Relaxed structures from a DFT study of Cd on C's site in C (Fd-3m)

They can include metastable forms and reference structures, such as a clean host or a free molecule. Learned potentials proposed many of the starting structures, and made any amorphous part.

A periodic cell (C255Cd, charge -1, net moment 1 μB), relaxed in DD-r2SCAN (17.3% exact exchange):
256
Lattice="-7.0916 7.0916 7.0916 7.0916 -7.0916 7.0916 7.0916 7.0916 -7.0916" pbc="T T T"
C 6.204 6.202 -6.202
C 5.323 7.079 -5.311
C 4.433 6.197 -4.43
C 6.259 7.919 -4.397
C 5.322 5.31 -3.541
C 7.14 7.041 -3.547
C 3.552 7.079 -3.54
C 5.52 8.629 -3.343
C 4.433 4.428 -2.658
C 7.982 4.425 -2.659
C 2.661 6.202 -2.659
C 6.215 6.182 -2.647
C 4.466 7.919 -2.604
C 3.546 1.774 -1.773
C 1.788 3.545 -1.788
C 5.318 3.543 -1.772
C 8.863 3.543 -1.777
C 3.549 5.312 -1.768
C 7.096 5.306 -1.766
C 1.775 7.095 -1.774
C 3.545 8.865 -1.762
C 5.316 7.04 -1.722
C 2.659 0.892 -0.882
C 0.913 2.665 -0.914
C 4.432 2.659 -0.886
C 7.959 2.657 -0.904
C 2.665 4.431 -0.891
C 6.204 4.425 -0.881
C 0.89 6.21 -0.891
C 4.436 6.177 -0.858
C 2.66 7.98 -0.883
C 6.212 7.966 -0.866
C 4.429 9.749 -0.88
C 0.857 9.756 -0.858
C 2.646 11.532 -0.866
C -0.003 0.003 0.003
C 3.546 0.012 0.012
C 1.778 1.776 -0.003
C 5.316 1.773 0.001
C 8.827 1.772 -0.036
C 3.547 3.544 0.001
C 7.086 3.543 0
C 1.782 5.323 -0.005
C 5.316 5.303 0.016
C 0.004 7.102 -0.005
C 3.548 7.088 0.007
C 7.095 7.086 0.011
C 1.768 8.867 0.007
C 5.319 8.861 0.007
C -0.017 10.636 0.016
C 3.541 10.639 0.007
C 1.766 12.415 0.011
C 11.511 0.85 0.85
C 9.713 2.648 0.85
C 2.659 -0.883 0.892
C 0.889 0.888 0.888
C 4.43 0.892 0.893
C 7.961 0.879 0.88
C 2.661 2.66 0.886
C 6.201 2.658 0.887
C 0.905 4.441 0.875
C 4.433 4.424 0.895
C 7.973 4.432 0.889
C 2.664 6.209 0.888
C 6.203 6.201 0.894
C 0.889 7.984 0.888
C 4.432 7.978 0.89
C -0.896 9.752 0.895
C 2.658 9.752 0.89
C 0.881 11.523 0.894
C 10.429 1.566 1.566
C 3.546 -1.774 1.775
C 1.778 -0.004 1.776
C 5.316 0 1.774
C 8.827 -0.037 1.772
C 0.009 1.773 1.774
C 3.546 1.775 1.776
C 7.084 1.772 1.772
C 1.778 3.548 1.77
C 5.315 3.543 1.777
C 8.85 3.551 1.781
C 3.546 5.318 1.775
C 7.084 5.323 1.778
C 0.039 5.359 1.771
C 1.784 7.103 1.774
C 5.316 7.092 1.776
C -0.002 8.866 1.775
C 3.547 8.867 1.775
C -1.777 10.635 1.777
C 1.772 10.636 1.776
C 0.003 12.404 1.778
C 9.713 0.85 2.648
C -0.846 4.474 2.621
C 0.913 -0.915 2.665
C 4.432 -0.886 2.659
C 7.959 -0.904 2.657
C 2.661 0.886 2.661
C 6.201 0.887 2.658
Cd -2.639 2.681 2.681
C 0.891 2.657 2.658
C 4.431 2.66 2.66
C 7.969 2.661 2.662
C 2.66 4.432 2.659
C 6.2 4.433 2.662
C 9.69 4.487 2.694
C 0.906 6.226 2.654
C 4.43 6.205 2.66
C -0.888 7.98 2.659
C 2.664 7.984 2.659
C -2.66 9.751 2.66
C 0.885 9.75 2.66
C -0.887 11.52 2.662
C 1.788 -1.789 3.545
C 5.318 -1.772 3.543
C 8.863 -1.777 3.544
C 3.547 0.001 3.544
C 7.086 0 3.543
C 1.778 1.769 3.548
C 5.315 1.777 3.543
C 0.004 3.539 3.539
C 3.545 3.544 3.545
C -1.781 5.324 3.539
C 1.774 5.32 3.543
C 5.314 5.319 3.546
C 8.812 5.369 3.545
C 0 7.094 3.543
C 3.545 7.092 3.545
C -1.776 8.865 3.545
C 1.772 8.865 3.545
C -3.543 10.635 3.543
C -0.001 10.634 3.546
C 8.85 1.781 3.552
C 7.082 3.55 3.551
C 10.4 3.748 3.749
C 4.433 -2.659 4.429
C 7.982 -2.659 4.425
C 2.665 -0.891 4.431
C 6.204 -0.881 4.425
C 0.905 0.874 4.441
C 4.433 0.894 4.425
C 7.973 0.889 4.433
C 2.66 2.658 4.432
C 6.2 2.662 4.434
C 0.884 4.428 4.428
C 4.429 4.428 4.428
C 7.954 4.444 4.444
C -0.892 6.204 4.428
C 2.658 6.201 4.428
C 6.197 6.211 4.433
C -2.662 7.98 4.432
C 0.881 7.978 4.428
C 4.43 7.979 4.43
C -0.892 9.749 4.428
C 2.659 9.75 4.43
C -4.426 9.752 4.425
C -0.846 2.621 4.474
C 9.69 2.694 4.488
C -2.699 4.474 4.474
C 5.322 -3.541 5.31
C 3.549 -1.769 5.312
C 7.096 -1.767 5.307
C 1.782 -0.005 5.324
C 5.316 0.016 5.303
C 3.546 1.775 5.318
C 7.084 1.777 5.323
C -1.781 3.539 5.324
C 1.774 3.542 5.32
C 5.314 3.546 5.32
C -0.006 5.314 5.314
C 3.544 5.309 5.309
C 7.078 5.325 5.325
C -5.325 7.102 5.324
C -1.778 7.094 5.32
C 1.767 7.087 5.31
C 5.315 7.091 5.315
C -0.011 8.864 5.309
C 3.544 8.863 5.313
C 0.039 1.77 5.359
C 8.812 3.545 5.369
C -3.55 5.359 5.359
C 6.204 -6.203 6.202
C 4.433 -4.43 6.197
C 2.661 -2.659 6.202
C 6.215 -2.648 6.183
C 0.89 -0.891 6.21
C 4.436 -0.858 6.177
C 2.664 0.887 6.209
C 6.203 0.893 6.201
C 0.907 2.654 6.227
C 4.43 2.66 6.206
C -0.892 4.428 6.204
C 2.658 4.427 6.202
C 6.197 4.433 6.211
C -6.211 6.21 6.21
C -2.666 6.227 6.227
C 0.88 6.2 6.201
C 4.429 6.187 6.187
C -0.893 7.978 6.202
C 2.651 7.971 6.189
C 7.14 -3.547 7.041
C 5.316 -1.723 7.041
C 5.323 -5.311 7.079
C 3.552 -3.54 7.079
C 1.775 -1.775 7.095
C 3.548 0.006 7.088
C 1.784 1.774 7.104
C 5.316 1.775 7.093
C 0 3.542 7.095
C 3.545 3.544 7.093
C -1.778 5.32 7.095
C 1.767 5.31 7.087
C 5.315 5.314 7.092
C -0.01 7.087 7.087
C 3.544 7.055 7.055
C 6.259 -4.398 7.919
C 4.465 -2.604 7.919
C 2.66 -0.883 7.98
C 6.212 -0.867 7.967
C 0.889 0.887 7.984
C 4.432 0.889 7.978
C -0.888 2.658 7.98
C 2.664 2.658 7.984
C -2.662 4.432 7.98
C 0.881 4.427 7.978
C 4.43 4.43 7.979
C -0.893 6.201 7.978
C 2.651 6.189 7.971
C 5.52 -3.344 8.629
C 3.545 -1.762 8.866
C 1.768 0.006 8.868
C 5.319 0.006 8.862
C -0.002 1.775 8.866
C 3.547 1.775 8.867
C -1.776 3.544 8.865
C 1.772 3.544 8.865
C -0.011 5.309 8.865
C 3.544 5.312 8.864
C 4.429 -0.881 9.749
C -0.892 4.428 9.749
C 0.857 -0.858 9.757
C -0.895 0.894 9.753
C 2.658 0.889 9.752
C -2.66 2.66 9.751
C 0.885 2.66 9.751
C -4.426 4.424 9.753
C 2.659 4.43 9.75
C -0.017 0.016 10.637
C 3.541 0.006 10.64
C -1.777 1.777 10.636
C 1.772 1.775 10.636
C -3.543 3.543 10.636
C -0.001 3.546 10.635
C 2.646 -0.867 11.533
C 0.881 0.893 11.523
C -0.887 2.662 11.52
C 0.003 1.777 12.404

A periodic cell (C255Cd, charge -1, net moment 1 μB), relaxed in r2SCAN:
256
Lattice="-7.1201 7.1201 7.1201 7.1201 -7.1201 7.1201 7.1201 7.1201 -7.1201" pbc="T T T"
C 6.228 6.227 -6.227
C 5.344 7.107 -5.332
C 4.451 6.221 -4.448
C 8.037 6.202 -4.444
C 6.283 7.951 -4.414
C 5.343 5.331 -3.555
C 3.566 7.107 -3.555
C 7.169 7.069 -3.561
C 5.542 8.662 -3.356
C 4.451 4.446 -2.669
C 8.014 4.442 -2.669
C 2.671 6.227 -2.67
C 6.24 6.206 -2.658
C 4.484 7.951 -2.615
C 3.561 1.781 -1.781
C 1.795 3.559 -1.796
C 5.339 3.557 -1.779
C 8.898 3.557 -1.784
C 3.563 5.333 -1.775
C 7.125 5.327 -1.774
C 1.782 7.123 -1.782
C 3.56 8.901 -1.769
C 5.338 7.069 -1.73
C 2.67 0.896 -0.886
C 0.917 2.676 -0.918
C 4.449 2.669 -0.889
C 7.991 2.667 -0.907
C 2.676 4.449 -0.894
C 6.229 4.442 -0.884
C 0.894 6.235 -0.895
C 4.454 6.202 -0.862
C 2.671 8.012 -0.886
C 6.237 7.998 -0.869
C 0.861 9.796 -0.862
C 4.447 9.788 -0.884
C 2.657 11.579 -0.869
C -0.003 0.003 0.004
C 3.56 0.012 0.012
C 1.785 1.783 -0.003
C 5.337 1.78 0.001
C 8.862 1.779 -0.036
C 3.561 3.558 0.001
C 7.115 3.557 0
C 1.79 5.345 -0.005
C 5.338 5.324 0.016
C 3.562 7.116 0.007
C 7.124 7.115 0.011
C 1.775 8.903 0.007
C 5.341 8.896 0.007
C -0.017 10.679 0.016
C 3.555 10.682 0.007
C 1.773 12.465 0.011
C 2.67 -0.886 0.896
C 0.892 0.892 0.892
C 4.448 0.896 0.896
C 7.992 0.883 0.883
C 11.555 0.853 0.854
C 2.672 2.671 0.89
C 6.226 2.669 0.891
C 9.753 2.656 0.854
C 4.45 4.442 0.898
C 8.006 4.449 0.893
C 0.909 4.459 0.878
C 2.674 6.234 0.891
C 6.228 6.225 0.897
C 0.893 8.016 0.891
C 4.45 8.01 0.894
C -0.899 9.792 0.898
C 2.668 9.791 0.894
C 0.884 11.569 0.897
C 10.476 1.577 1.577
C 3.56 -1.781 1.782
C 1.785 -0.004 1.783
C 5.337 0 1.781
C 8.862 -0.037 1.779
C 0.01 1.781 1.781
C 3.561 1.782 1.783
C 7.112 1.779 1.779
C 1.785 3.562 1.777
C 5.337 3.557 1.784
C 8.886 3.565 1.788
C 3.56 5.339 1.782
C 7.112 5.344 1.785
C 0.039 5.38 1.777
C 1.791 7.132 1.782
C 5.337 7.121 1.783
C -0.002 8.901 1.782
C 3.561 8.902 1.782
C -1.784 10.678 1.784
C 1.779 10.678 1.783
C 0.003 12.453 1.785
C -0.85 4.491 2.631
C 4.449 -0.89 2.67
C 7.991 -0.908 2.668
C 2.672 0.89 2.671
C 6.226 0.891 2.669
C 9.753 0.854 2.656
Cd -2.647 2.695 2.695
C 0.894 2.668 2.668
C 4.449 2.67 2.671
C 8.001 2.672 2.672
C 2.671 4.45 2.669
C 6.225 4.451 2.673
C 9.73 4.504 2.706
C 4.448 6.23 2.671
C 0.91 6.251 2.665
C 7.981 6.258 2.676
C -0.891 8.012 2.669
C 2.675 8.016 2.669
C -2.671 9.79 2.671
C 0.889 9.789 2.671
C -0.89 11.566 2.673
C 1.795 -1.796 3.559
C 5.339 -1.779 3.557
C 8.898 -1.784 3.558
C 3.561 0.001 3.559
C 7.115 0 3.558
C 1.785 1.776 3.562
C 5.337 1.784 3.558
C 8.886 1.788 3.565
C 0.004 3.553 3.553
C 3.559 3.558 3.559
C 7.11 3.564 3.565
C -1.788 5.346 3.554
C 1.782 5.341 3.557
C 5.336 5.341 3.561
C 8.848 5.39 3.559
C 0 7.123 3.557
C 3.559 7.12 3.559
C -1.783 8.901 3.559
C 1.779 8.9 3.559
C -3.558 10.678 3.558
C -0.001 10.677 3.561
C 10.442 3.764 3.765
C 4.451 -2.669 4.446
C 8.014 -2.67 4.443
C 2.676 -0.895 4.449
C 6.229 -0.884 4.443
C 4.45 0.898 4.443
C 8.006 0.893 4.45
C 0.887 4.445 4.446
C 4.447 4.446 4.446
C -0.896 6.229 4.446
C 2.668 6.226 4.445
C 0.885 8.01 4.445
C 4.447 8.011 4.448
C -4.443 9.792 4.443
C -0.895 9.788 4.446
C 2.669 9.789 4.448
C 0.909 0.878 4.459
C -0.85 2.631 4.492
C 2.671 2.669 4.45
C 6.225 2.672 4.451
C 9.73 2.706 4.505
C -2.711 4.492 4.492
C 7.985 4.462 4.462
C 6.221 6.236 4.451
C -2.672 8.012 4.45
C 5.343 -3.556 5.331
C 3.563 -1.776 5.334
C 7.125 -1.774 5.328
C 1.79 -0.005 5.345
C 5.338 0.016 5.325
C 3.56 1.782 5.339
C 7.112 1.785 5.345
C -1.788 3.553 5.346
C 1.782 3.556 5.342
C 5.336 3.56 5.341
C -0.007 5.335 5.335
C 3.558 5.33 5.33
C 7.106 5.346 5.347
C -1.785 7.123 5.342
C 1.774 7.115 5.331
C 5.336 7.119 5.336
C -0.011 8.9 5.331
C 3.558 8.899 5.334
C 0.039 1.777 5.381
C 8.848 3.559 5.391
C -3.564 5.381 5.381
C 6.228 -6.228 6.227
C 4.451 -4.448 6.222
C 2.671 -2.671 6.227
C 6.24 -2.658 6.207
C 0.894 -0.895 6.235
C 4.454 -0.862 6.202
C 2.674 0.891 6.234
C 6.228 0.897 6.226
C 4.448 2.671 6.231
C -0.896 4.446 6.229
C 2.668 4.445 6.226
C 6.221 4.45 6.236
C -6.236 6.235 6.235
C 0.884 6.225 6.225
C 4.446 6.212 6.212
C -0.896 8.01 6.227
C 2.662 8.003 6.214
C 0.91 2.664 6.252
C -2.677 6.252 6.252
C 5.344 -5.333 7.107
C 3.566 -3.555 7.107
C 7.169 -3.561 7.069
C 1.782 -1.782 7.124
C 5.338 -1.73 7.069
C 3.562 0.006 7.117
C 7.124 0.011 7.115
C 1.791 1.781 7.132
C 5.337 1.783 7.121
C 0 3.556 7.123
C 3.559 3.558 7.121
C -1.785 5.341 7.123
C 1.774 5.331 7.115
C 5.336 5.336 7.12
C -0.01 7.115 7.115
C 3.558 7.083 7.083
C 6.283 -4.415 7.951
C 4.484 -2.616 7.951
C 2.671 -0.887 8.012
C 6.237 -0.87 7.998
C 0.893 0.891 8.016
C 4.45 0.893 8.01
C -0.891 2.669 8.012
C 2.675 2.669 8.016
C -2.672 4.45 8.012
C 0.885 4.445 8.01
C 4.447 4.447 8.011
C -0.896 6.226 8.01
C 2.662 6.213 8.003
C 5.542 -3.356 8.663
C 3.56 -1.769 8.901
C 1.775 0.006 8.903
C 5.341 0.007 8.897
C -0.002 1.782 8.902
C 3.561 1.782 8.903
C -1.783 3.559 8.901
C 1.779 3.558 8.901
C -0.011 5.33 8.9
C 3.558 5.333 8.899
C 4.447 -0.884 9.788
C -0.899 0.898 9.792
C 2.668 0.893 9.791
C -2.671 2.67 9.79
C 0.889 2.671 9.79
C -4.443 4.442 9.792
C -0.895 4.446 9.788
C 2.669 4.447 9.789
C -0.017 0.016 10.679
C 3.555 0.007 10.683
C -1.784 1.784 10.678
C 1.779 1.783 10.679
C -3.558 3.557 10.678
C -0.001 3.56 10.677
C 2.657 -0.87 11.579
C 0.884 0.897 11.569
C -0.89 2.672 11.566
C 1.773 0.011 12.465
C 0.003 1.785 12.454
